Relaxed surfaces of In3TeSe3 (R-3)

Miller indices refer to the conventional cell with roughly a = 7.1 Å, c = 30.6 Å. A slab's termination, or an adsorbate's site, needn't be the most stable one. Unless it was free, the lattice is the bulk crystal's, which may come from another functional.

A (0001) slab (12 In, 12 Se and 4 Te atoms), relaxed in r2SCAN+rVV10:
28
Lattice="6.9951 0 0 -3.4976 6.058 0 0 0 30.8335" pbc="T T F"
Se -1.108 1.92 7.17
Se 2.389 4.138 7.17
Se -1.281 6.057 7.17
In 4.53 0.001 8.44
In 1.233 2.135 8.44
In 4.73 3.922 8.44
Te 3.498 2.019 10.53
Te 0 4.039 10.534
In -1.229 2.131 12.63
In 2.267 3.928 12.63
In -1.037 6.057 12.63
Se 4.776 0.004 13.9
Se 1.113 1.92 13.9
Se 4.604 4.134 13.9
Se -1.113 2.119 16.934
Se 2.22 4.034 16.934
Se -1.106 5.963 16.934
In 4.729 0.111 18.203
In 1.229 1.907 18.203
In 4.535 4.04 18.203
Te 0 0 20.3
Te 3.498 2.019 20.303
In 2.265 0.116 22.394
In 5.762 1.904 22.394
In 2.466 4.038 22.394
Se 1.108 2.118 23.664
Se -2.217 4.039 23.664
Se 1.109 5.958 23.664

A (11-23) slab (24 In, 24 Se and 8 Te atoms), relaxed in r2SCAN+rVV10 with the first 22 atoms held:
56
Lattice="10.5669 0 0 2.3154 11.8926 0 0 0 26.4542" pbc="T T F"
In 4.903 7.159 11.13
In 5.719 11.344 11.127
In 4.089 3.32 11.312
Te 1.421 1.781 11.579
Te 2.2 5.743 11.582
In 10.098 4.204 11.85
In 9.285 0.365 12.032
In 10.784 8.073 12.035
Se 9.693 10.461 12.534
Se 8.109 2.634 12.699
Se 8.846 6.404 12.691
Se 5.342 7.292 13.763
Se 6.079 11.062 13.755
Se 4.495 3.235 13.92
In 2.588 1.438 14.422
In 3.404 5.623 14.42
In 4.089 9.492 14.605
Te 10.451 0.023 14.875
Te 11.988 7.952 14.872
In 10.098 10.376 15.142
In 8.469 2.352 15.327
In 9.285 6.537 15.325
Se 7.527 6.503 6.93
Se 8.389 10.782 7.017
Se 4.357 3.199 7.051
In 11.346 10.391 7.374
In 5.61 5.205 8.046
In 4.847 0.923 8.111
Te 3.688 7.352 8.194
In 7.864 8.592 8.329
Te 4.568 11.552 8.253
In 0.469 1.709 8.908
Se 10.113 4.194 8.919
In 1.296 6.13 8.882
Se 10.434 8.306 9.341
Se 8.793 0.535 9.4
Se 6.149 4.886 10.614
Se 5.416 1.085 10.679
Se 6.795 8.944 10.696
Se 6.457 0.718 15.776
Se 7.392 4.752 15.758
Se 8.039 8.81 15.841
Se 3.079 1.268 17.054
Se 3.754 5.389 17.114
In 0.836 0.094 17.546
Se 4.075 9.502 17.535
In 2.325 7.566 17.572
In 6.324 5.103 18.125
Te 9.62 2.144 18.201
In 7.026 0.88 18.343
Te 10.499 6.344 18.261
In 8.578 8.491 18.408
In 2.842 3.305 19.08
Se 5.799 2.913 19.438
Se 9.831 10.496 19.403
Se 6.661 7.193 19.524

A (2-1-13) slab (24 In, 24 Se and 8 Te atoms), relaxed in r2SCAN+rVV10 with the first 20 atoms held:
56
Lattice="10.5669 0 0 2.3154 11.8926 0 0 0 27.6995" pbc="T T F"
In 8.72 6.416 11.986
In 9.534 10.601 11.983
In 8.034 2.552 12.168
In 4.848 9.341 12.239
In 3.348 1.291 12.424
In 4.162 5.477 12.421
Se 2.909 3.553 13.78
Te 6.83 4.842 13.849
Se 10.71 6.247 13.763
Se 11.441 10.018 13.755
Te 6.052 0.879 13.851
Se 9.973 2.168 13.92
Se 3.757 7.596 13.944
Se 4.488 11.367 13.936
In 8.72 0.244 15.279
In 9.534 4.429 15.276
In 4.848 3.169 15.531
In 10.35 8.273 15.461
In 5.664 7.012 15.716
In 6.478 11.198 15.714
Te 3.037 5.782 7.077
Se 7.862 6.705 7.097
Se 8.748 10.762 7.116
In 4.588 11.363 8.409
Se 5.515 3.021 8.488
In 8.237 8.736 8.634
In 7.196 5.009 8.861
In 6.401 0.601 8.965
In 2.936 3.863 9.099
In 3.223 7.391 9.304
Se 1.883 1.771 10.198
Se 3.008 9.744 10.341
Se 9.154 4.273 10.436
Se 8.512 0.498 10.501
Te 5.921 6.982 10.544
Se 9.964 8.313 10.6
Te 6.891 10.848 10.601
Se 2.078 5.622 10.879
Se 0.238 0.099 16.821
Te 8.306 6.765 17.098
Se 5.234 9.301 17.1
Se 4.37 5.223 17.199
Te 9.277 10.632 17.155
Se 3.729 1.448 17.263
Se 1.623 7.87 17.359
Se 10.999 3.95 17.502
In 11.974 10.222 18.395
In 9.946 1.858 18.601
In 6.482 5.12 18.735
In 5.687 0.712 18.839
In 6.961 8.877 19.065
Se 7.367 2.7 19.211
In 10.609 6.251 19.29
Se 6.45 6.852 20.584
Se 7.336 10.908 20.603
Te 12.16 11.832 20.622

A (11-20) slab (24 In, 24 Se and 8 Te atoms), relaxed in r2SCAN+rVV10 with the first 28 atoms held:
56
Lattice="10.5669 0 0 -4.6307 11.1961 0 0 0 29.6181" pbc="T T F"
In 5.719 4.428 11.831
In 4.089 8.368 11.828
Se -2.458 9.915 11.781
Se -0.874 6.085 11.947
In 7.218 0.802 12.024
Se 0.594 2.535 11.955
Te 4.515 1.867 13.06
Te 1.421 9.329 13.06
In -1.282 10.394 14.096
Se 6.81 5.111 14.173
Se 5.342 8.661 14.165
Se 8.394 1.282 14.34
In 1.847 2.828 14.293
In 0.217 6.768 14.29
In 6.405 2.77 15.326
Se -0.143 4.316 15.278
In 3.404 10.026 15.328
Se 1.441 0.487 15.445
In 4.903 6.4 15.522
Se -1.721 8.133 15.453
Te 3.736 3.731 16.558
Te 2.2 7.465 16.558
In 1.033 4.796 17.594
Se 7.657 3.063 17.663
Se 4.495 10.709 17.671
In 2.533 1.17 17.787
Se 6.079 6.88 17.838
In -0.468 8.426 17.79
Se 7.458 0.898 6.984
Se 4.834 8.652 7.134
Se 6.568 4.799 7.221
In 5.032 6.451 8.212
In 6.085 2.517 8.342
In 2.964 9.969 8.341
Te 3.314 2.37 8.597
Te 0.874 8.144 8.577
In 0.283 4.488 9.799
Se 7.519 3.045 10.58
Se 4.365 10.607 10.566
Se 3.967 6.011 10.676
In 2.571 1.226 10.942
In -0.401 8.423 10.948
In 5.68 4.372 18.676
In 4.022 8.372 18.67
Se -0.347 10.783 18.942
Se 0.732 2.553 19.038
Se -0.744 6.187 19.052
In 7.968 1.11 19.819
Te 4.937 3.228 21.021
Te 2.746 8.65 21.041
In 2.167 3.081 21.276
In 0.657 6.825 21.277
In -1.411 10.343 21.406
Se 1.684 0.799 22.397
Se -1.213 8.142 22.484
Se 0.793 4.7 22.634

A (11-20) slab (36 In, 36 Se and 12 Te atoms), relaxed in r2SCAN+rVV10 with the first 28 atoms held:
84
Lattice="10.5669 0 0 -4.6307 11.1961 0 0 0 36.6132" pbc="T T F"
In 6.405 2.77 15.326
Se -0.143 4.316 15.278
In 3.404 10.026 15.328
Se 1.441 0.487 15.445
In 4.903 6.4 15.522
Se -1.721 8.133 15.453
Te 3.736 3.731 16.558
Te 2.2 7.465 16.558
In 1.033 4.796 17.594
Se 7.657 3.063 17.663
Se 4.495 10.709 17.671
In 2.533 1.17 17.787
Se 6.079 6.88 17.838
In -0.468 8.426 17.79
In 5.719 4.428 18.826
In 4.089 8.368 18.823
Se -2.458 9.915 18.776
Se -0.874 6.085 18.942
In 7.218 0.802 19.02
Se 0.594 2.535 18.95
Te 4.515 1.867 20.055
Te 1.421 9.329 20.055
In -1.282 10.394 21.091
Se 6.81 5.111 21.168
Se 5.342 8.661 21.16
Se 8.394 1.282 21.335
In 1.847 2.828 21.288
In 0.217 6.768 21.285
Se 7.491 0.909 6.994
Se 4.965 8.66 7.211
Se 6.733 4.884 7.355
In 6.146 2.566 8.339
In 3.038 9.967 8.33
In 5.127 6.48 8.353
Te 3.36 2.511 8.517
Te 1.006 8.06 8.505
In 0.112 4.452 9.766
Se 7.515 3.027 10.628
Se 4.356 10.581 10.606
In 2.598 1.279 10.8
Se 3.994 6.003 10.755
In -0.366 8.442 10.793
Se -2.425 9.946 11.489
Se 0.591 2.483 11.904
In 5.681 4.332 11.932
Se -1.001 6.167 11.863
In 3.962 8.38 11.922
In 7.184 0.763 12.001
Te 4.458 1.898 12.975
Te 1.394 9.231 12.989
In -1.387 10.354 13.993
Se 6.821 5.142 14.148
Se 5.37 8.643 14.119
In 1.772 2.8 14.214
In 0.097 6.717 14.182
Se 8.348 1.26 14.321
Se -0.097 4.338 22.293
In 6.479 2.798 22.399
In 3.523 10.077 22.431
Se 1.43 0.456 22.465
Se -1.749 8.151 22.494
In 5.008 6.44 22.62
Te 3.794 3.7 23.639
Te 2.227 7.563 23.625
In 1.067 4.835 24.613
In 2.571 1.266 24.681
Se 7.661 3.115 24.709
In -0.341 8.414 24.691
Se 4.622 10.628 24.75
Se 6.046 6.848 25.124
In 5.654 4.319 25.813
In 3.987 8.352 25.82
Se -0.373 10.791 25.858
Se 0.736 2.571 25.985
Se -0.735 6.213 26.007
In 8.14 1.146 26.847
Te 4.892 3.087 28.097
Te 2.614 8.734 28.108
In 2.106 3.032 28.274
In 0.583 6.827 28.283
In -1.506 10.314 28.26
Se 1.519 0.714 29.259
Se -1.344 8.134 29.402
Se 0.76 4.689 29.619

A (11-26) slab (24 In, 24 Se and 8 Te atoms), relaxed in r2SCAN+rVV10 with the first 28 atoms held:
56
Lattice="12.1159 0 0 4.0386 12.0117 0 0 0 23.6255" pbc="T T F"
In 12.118 7.564 10.013
Se 6.053 5.843 10.235
In 8.189 7.45 10.173
In 3.925 7.451 10.171
Se 6.154 1.987 10.405
Se 9.996 1.982 10.412
Se 10.198 5.746 10.37
Se 14.039 5.742 10.377
Te 10.097 9.873 10.393
Te 14.135 9.867 10.389
Se 2.024 1.885 10.547
In 4.152 0.277 10.612
In 12.004 0.279 10.609
In 8.076 0.165 10.769
In 6.06 5.527 12.857
In 2.131 5.413 13.016
In 9.983 5.414 13.014
Se 12.111 3.807 13.078
Se 4.14 3.709 13.214
Se 7.981 3.705 13.22
Te 4.039 7.836 13.237
Te 8.077 7.83 13.232
Se 4.135 11.962 13.249
Se 7.976 11.957 13.255
Se 12.121 11.86 13.391
In 9.985 10.254 13.452
In 14.249 10.252 13.455
In 6.056 10.139 13.612
In 6.057 9.234 6.163
Se 8.072 1.706 6.501
Se 12.126 8.354 7.21
Se 4.203 3.979 7.269
Se 11.923 4.07 7.312
Te 15.986 11.918 7.344
Te 8.216 11.842 7.412
Se 3.982 7.738 7.54
Se 8.101 7.673 7.538
In 9.833 9.591 7.548
In 14.385 9.672 7.539
In 5.899 2.111 7.787
In 10.238 2.167 7.789
In 2.007 3.409 8.395
In 12.129 2.283 15.23
In 3.897 3.524 15.837
In 8.236 3.58 15.839
In 3.789 8.031 16.087
In 8.341 8.112 16.077
Se 10.073 10.031 16.087
Se 14.192 9.965 16.086
Te 9.958 5.861 16.214
Se 2.212 1.621 16.314
Te 2.188 5.785 16.281
Se 9.933 1.712 16.356
Se 6.048 9.349 16.415
Se 6.063 3.986 17.124
In 12.117 8.469 17.463

A (3-1-21) slab (30 In, 30 Se and 10 Te atoms), relaxed in r2SCAN+rVV10 with the first 32 atoms held:
70
Lattice="10.5669 0 0 3.6208 17.1545 0 0 0 27.9414" pbc="T T F"
In 10.784 6.877 11.512
Se 7.377 11.924 11.64
Se 6.81 5.231 11.735
In 3.404 10.278 11.864
Te 9.673 15.326 12.069
In 1.847 3.02 12.318
Se 8.846 8.45 12.372
Se 8.394 1.516 12.679
In 4.903 6.768 12.793
In 6.969 16.58 12.866
Se 10.424 4.678 12.979
In 6.405 3.174 13.341
Se 13.594 14.898 13.287
Te 2.2 8.022 13.59
In 8.469 13.07 13.794
Se 1.441 0.963 13.923
Se 4.495 11.424 14.018
In 11.655 16.471 14.147
Te 3.736 4.365 14.351
In 10.098 9.214 14.601
Se 6.53 14.644 14.655
Se 6.079 7.709 14.962
In 11.6 5.619 15.148
In 13.155 12.961 15.076
Se 8.109 10.872 15.262
Se 7.657 3.937 15.569
In 4.089 9.367 15.624
Te 10.451 14.215 15.873
In 2.533 2.109 16.077
Se 9.693 7.156 16.206
Se 9.126 0.463 16.301
In 5.719 5.51 16.43
Se 3.587 9.709 7.437
Se 4.994 5.474 7.82
Te 9.243 10.424 8.021
Se 7.327 2.19 8.417
In 11.838 9.74 8.379
In 4.051 7.574 8.841
Te 11.771 6.89 9.011
In 2.556 0.551 9.118
Se 12.869 15.866 9.13
In 5.978 3.949 9.594
In 7.822 14.165 9.685
Se 0.644 2.424 10.017
In 8.909 1.113 10.11
In 9.269 10.513 10.755
Se 11.967 11.582 10.767
Se 5.258 8.703 10.905
Se 5.658 15.588 10.901
In 12.236 14.431 11.088
Te 4.379 2.002 11.312
Te 12.124 10.386 16.629
In 7.887 15.111 16.854
Se 11.246 3.684 17.037
Se 3.899 13.954 17.041
Se 4.536 0.805 17.175
In 7.234 1.874 17.186
In 7.594 11.274 17.831
Se 5.292 9.963 17.924
In 10.525 8.438 18.348
In 12.302 15.377 18.256
In 3.38 11.836 18.824
Se 7.255 13.675 18.812
Te 4.732 5.497 18.931
In 1.885 4.814 19.101
Se 9.176 10.197 19.524
In 4.665 2.647 19.562
Te 7.26 1.963 19.921
Se 11.509 6.913 20.122
Se 2.349 2.678 20.504

A (2-1-16) slab (24 In, 24 Se and 8 Te atoms), relaxed in r2SCAN+rVV10 with the first 34 atoms held:
56
Lattice="12.1159 0 0 4.0386 12.0117 0 0 0 30.6786" pbc="T T F"
In 5.946 4.954 11.696
In 10.21 4.956 11.698
In 2.018 5.069 11.856
Se 6.154 7.347 12.857
Se 9.996 7.352 12.863
Se 14.14 7.449 12.999
In 8.079 0.832 13.136
In 4.15 0.947 13.296
In 12.003 0.945 13.294
Te 4.039 3.966 13.92
Te 12.116 3.972 13.916
In 4.152 6.993 14.542
In 12.004 6.991 14.539
In 8.076 7.105 14.699
Se 2.015 0.489 14.837
Se 6.159 0.586 14.972
Se 10 0.59 14.979
Se 3.938 9.389 15.706
Se 12.212 9.384 15.7
Se 8.082 9.486 15.842
In 2.021 2.869 15.98
In 5.945 2.982 16.137
In 10.208 2.984 16.139
Te 6.058 6.009 16.759
Te 10.097 6.003 16.763
In 5.946 9.028 17.383
In 10.21 9.03 17.385
In 14.134 9.142 17.542
Se 8.073 2.526 17.68
Se 3.942 2.627 17.822
Se 12.217 2.623 17.815
In 8.079 4.906 18.823
In 4.15 5.021 18.983
In 12.003 5.019 18.98
Se 5.958 2.687 7.43
Se 10.199 2.699 7.428
Se 2.02 2.296 7.596
In 8.079 2.795 8.66
In 4.012 2.516 9.121
In 12.143 2.522 9.12
Se 3.98 5.064 10.015
Se 12.174 5.071 10.014
Te 4.785 0.386 10.755
Te 11.363 0.394 10.752
Se 8.079 3.476 11.324
Se 14.134 6.498 19.355
Te 5.312 9.589 19.923
Te 10.85 9.581 19.927
Se 6.117 4.911 20.663
Se 10.038 4.903 20.664
In 6.084 7.459 21.557
In 10.07 7.453 21.558
In 14.134 7.18 22.018
Se 8.077 7.679 23.083
Se 4.139 7.288 23.248
Se 12.013 7.276 23.251

A (2-1-16) slab (36 In, 36 Se and 12 Te atoms), relaxed in r2SCAN+rVV10 with the first 40 atoms held:
84
Lattice="12.1159 0 0 4.0386 12.0117 0 0 0 36.3652" pbc="T T F"
In 4.152 6.993 14.542
In 12.004 6.991 14.539
In 8.076 7.105 14.699
Se 2.015 0.489 14.837
Se 6.159 0.586 14.972
Se 10 0.59 14.979
Se 3.938 9.389 15.706
Se 12.212 9.384 15.7
Se 8.082 9.486 15.842
In 2.021 2.869 15.98
In 5.945 2.982 16.137
In 10.208 2.984 16.139
Te 6.058 6.009 16.759
Te 10.097 6.003 16.763
In 5.946 9.028 17.383
In 10.21 9.03 17.385
In 14.134 9.142 17.542
Se 8.073 2.526 17.68
Se 3.942 2.627 17.822
Se 12.217 2.623 17.815
Se 6.154 11.421 18.543
Se 9.996 11.426 18.55
Se 14.14 11.523 18.685
In 8.079 4.906 18.823
In 4.15 5.021 18.983
In 12.003 5.019 18.98
Te 4.039 8.04 19.606
Te 12.116 8.046 19.602
In 4.152 11.066 20.228
In 12.004 11.065 20.226
In 8.076 11.179 20.386
Se 2.015 4.562 20.523
Se 6.159 4.659 20.659
Se 10 4.664 20.665
Se 8.174 1.446 21.386
Se 12.015 1.451 21.393
Se 4.043 1.548 21.528
In 14.137 6.943 21.666
In 5.945 7.056 21.824
In 10.208 7.057 21.826
Se 6.007 2.746 7.514
Se 10.145 2.757 7.511
Se 2.019 2.197 7.669
In 8.077 2.843 8.85
In 4.039 2.469 9.149
In 12.112 2.474 9.145
Se 4.001 5.022 10.063
Se 12.156 5.03 10.055
Te 4.921 0.445 10.856
Te 11.23 0.451 10.854
Se 8.081 3.456 11.488
In 10.283 4.892 11.848
In 2.017 5.01 11.838
In 5.877 4.884 11.854
Se 6.187 7.317 12.801
Se 9.968 7.325 12.8
Se 14.136 7.397 12.987
In 12.125 11.712 12.986
In 4.175 0.994 13.387
In 11.977 0.999 13.385
Te 4.074 3.895 13.889
Te 12.082 3.9 13.882
Te 10.13 10.149 22.484
Te 6.023 10.153 22.476
In 1.883 1.043 22.978
In 6.197 1.038 22.98
In 10.087 2.336 23.379
Se 8.077 6.652 23.378
Se 3.91 6.731 23.564
Se 12.245 6.724 23.565
In 8.079 9.039 24.527
In 4.22 9.165 24.511
In 11.929 9.157 24.517
Se 14.131 10.593 24.877
Te 1.137 1.592 25.509
Te 6.944 1.586 25.511
Se 6.096 9.026 26.302
Se 10.056 9.018 26.31
In 6.057 11.58 27.217
In 10.1 11.575 27.22
In 14.136 11.205 27.515
Se 8.078 11.852 28.696
Se 4.089 11.303 28.851
Se 12.068 11.291 28.854
